Relaxed point defects in YMgO (Cmce)

Each is one defect in a periodic cell, named by the atoms that it adds and removes. Nearby atoms may have rearranged, and its site needn't be the most stable one. Unless it was free, the lattice is the bulk crystal's, which may come from another functional.

One Mg vacancy (Mg15O16Y16), relaxed in r2SCAN:
47
Lattice="7.9182 -2.8167 -5.6501 7.9182 -2.8167 5.6501 -15.8363 -5.6335 0" pbc="T T T"
O -3.984 -7.05 -4.21
O 3.965 -4.231 -4.23
Mg 0.002 -4.597 -3.848
Y -2.919 -8.455 -2.802
Y -4.978 -5.631 -2.79
Y 4.998 -5.628 -2.81
Y 2.938 -2.821 -2.823
Mg 7.927 -3.624 -2.005
Mg 0 -6.728 -1.714
O -3.948 -7.042 -1.389
O 3.968 -7.041 -1.39
O -3.948 -4.228 -1.392
O 3.948 -4.228 -1.403
O 11.887 -4.23 -1.403
O 3.955 -1.408 -1.4
Mg -7.915 -6.569 -1.13
Mg 7.923 -6.532 -1.076
Mg 0.001 -3.83 -1.021
Mg 0.008 -9.6 -0.84
Y -4.982 -8.456 0.008
Y 4.979 -8.452 0.028
Y -12.896 -5.648 0.016
Y -2.922 -5.646 0.032
Y 2.925 -5.642 0.016
Y 12.91 -5.645 -0.001
Y -4.981 -2.821 0.017
Y 5 -2.826 -0.002
Mg 7.928 -4.541 0.912
Mg 0.007 -1.661 0.946
Mg -7.918 -4.601 1.036
Mg 0.003 -7.619 1.17
O -3.922 -9.869 1.425
O -11.854 -7.048 1.423
O -3.969 -7.047 1.439
O 3.958 -7.047 1.438
O -3.955 -4.231 1.435
O 3.959 -4.232 1.419
Mg -7.913 -7.368 1.816
Mg 0.005 -4.616 1.753
Y -2.934 -8.446 2.846
Y 4.989 -5.631 2.834
Y 2.929 -2.807 2.826
Y -4.991 -5.632 2.855
Mg 7.928 -3.856 3.738
Mg -0.003 -6.541 3.882
O 3.96 -4.224 4.249
O -3.952 -7.047 4.259
